Relaxed crystal structures

Sr2CuO2Cl2 (I4/mmm), relaxed in r2SCAN+rVV10:
{"group": "I4/mmm", "cell": {"a": 3.947, "c": 15.571}, "sites": [["Cu", "2a", 0, 0, 0], ["O", "4c", 0, 0.5, 0], ["Sr", "4e", 0, 0, 0.3922], ["Cl", "4e", 0, 0, 0.1835]]}

Ba2CuO2Cl2 (I4/mmm), relaxed in r2SCAN+rVV10:
{"group": "I4/mmm", "cell": {"a": 4.075, "c": 16.496}, "sites": [["Cu", "2a", 0, 0, 0], ["O", "4c", 0, 0.5, 0], ["Ba", "4e", 0, 0, 0.3894], ["Cl", "4e", 0, 0, 0.1848]]}

Ca2CuO2Cl2 (I4/mmm), relaxed in r2SCAN+rVV10:
{"group": "I4/mmm", "cell": {"a": 3.832, "c": 14.986}, "sites": [["Cu", "2a", 0, 0, 0], ["O", "4c", 0, 0.5, 0], ["Ca", "4e", 0, 0, 0.3958], ["Cl", "4e", 0, 0, 0.1828]]}

Cu3Mo2Cl9 (P1), relaxed in r2SCAN+rVV10:
{"group": "P1", "cell": {"a": 6.265, "b": 6.275, "c": 8.889, "alpha": 82.61, "beta": 76.19, "gamma": 60.55}, "sites": [["Cu", "1a", 0, 0, 0], ["Cu", "1a", 0.0729, 0.3029, 0.7623], ["Cu", "1a", 0.3119, 0.3227, 0.0074], ["Mo", "1a", 0.4805, 0.6315, 0.582], ["Mo", "1a", 0.5805, 0.6402, 0.2657], ["Cl", "1a", 0.0887, 0.9418, 0.7394], ["Cl", "1a", 0.2118, 0.6293, 0.4227], ["Cl", "1a", 0.3166, 0.9633, 0.1018], ["Cl", "1a", 0.4406, 0.2956, 0.7434], ["Cl", "1a", 0.5286, 0.9573, 0.4232], ["Cl", "1a", 0.6301, 0.3263, 0.099], ["Cl", "1a", 0.7237, 0.647, 0.7503], ["Cl", "1a", 0.8518, 0.3192, 0.4213], ["Cl", "1a", 0.9455, 0.6557, 0.0954]]}

Cu3W2Cl9 (P1), relaxed in r2SCAN+rVV10:
{"group": "P1", "cell": {"a": 6.292, "b": 6.293, "c": 8.685, "alpha": 82.42, "beta": 76.01, "gamma": 60.64}, "sites": [["Cu", "1a", 0, 0, 0], ["Cu", "1a", 0.0829, 0.2952, 0.7573], ["Cu", "1a", 0.3084, 0.32, 0.0051], ["W", "1a", 0.4881, 0.6252, 0.572], ["W", "1a", 0.5828, 0.6349, 0.2665], ["Cl", "1a", 0.1005, 0.9333, 0.732], ["Cl", "1a", 0.2096, 0.6239, 0.4178], ["Cl", "1a", 0.3237, 0.9553, 0.0983], ["Cl", "1a", 0.4511, 0.2886, 0.7349], ["Cl", "1a", 0.5328, 0.9595, 0.4186], ["Cl", "1a", 0.6307, 0.3239, 0.0969], ["Cl", "1a", 0.7342, 0.638, 0.7412], ["Cl", "1a", 0.8631, 0.3056, 0.4158], ["Cl", "1a", 0.9462, 0.6524, 0.0943]]}

Cu2TcOCl4 (P4/m), relaxed in r2SCAN+rVV10:
{"group": "P4/m", "cell": {"a": 7.12, "c": 3.662}, "sites": [["Tc", "1a", 0, 0, 0], ["O", "1b", 0, 0, 0.5], ["Cu", "2e", 0, 0.5, 0], ["Cl", "4j", 0.2773, 0.1983, 0]]}

Na2Mn2CuP2Cl (P4/nmm), relaxed in r2SCAN+rVV10:
{"group": "P4/nmm", "origin": 1, "cell": {"a": 3.97, "c": 18.189}, "sites": [["Cu", "2a", 0, 0, 0], ["P", "2c", 0, 0.5, 0.0749], ["Mn", "4f", 0, 0, 0.1525], ["P", "2c", 0, 0.5, 0.769], ["Na", "2c", 0, 0.5, 0.2837], ["Cl", "2c", 0, 0.5, 0.4284], ["Na", "2c", 0, 0.5, 0.5831]]}
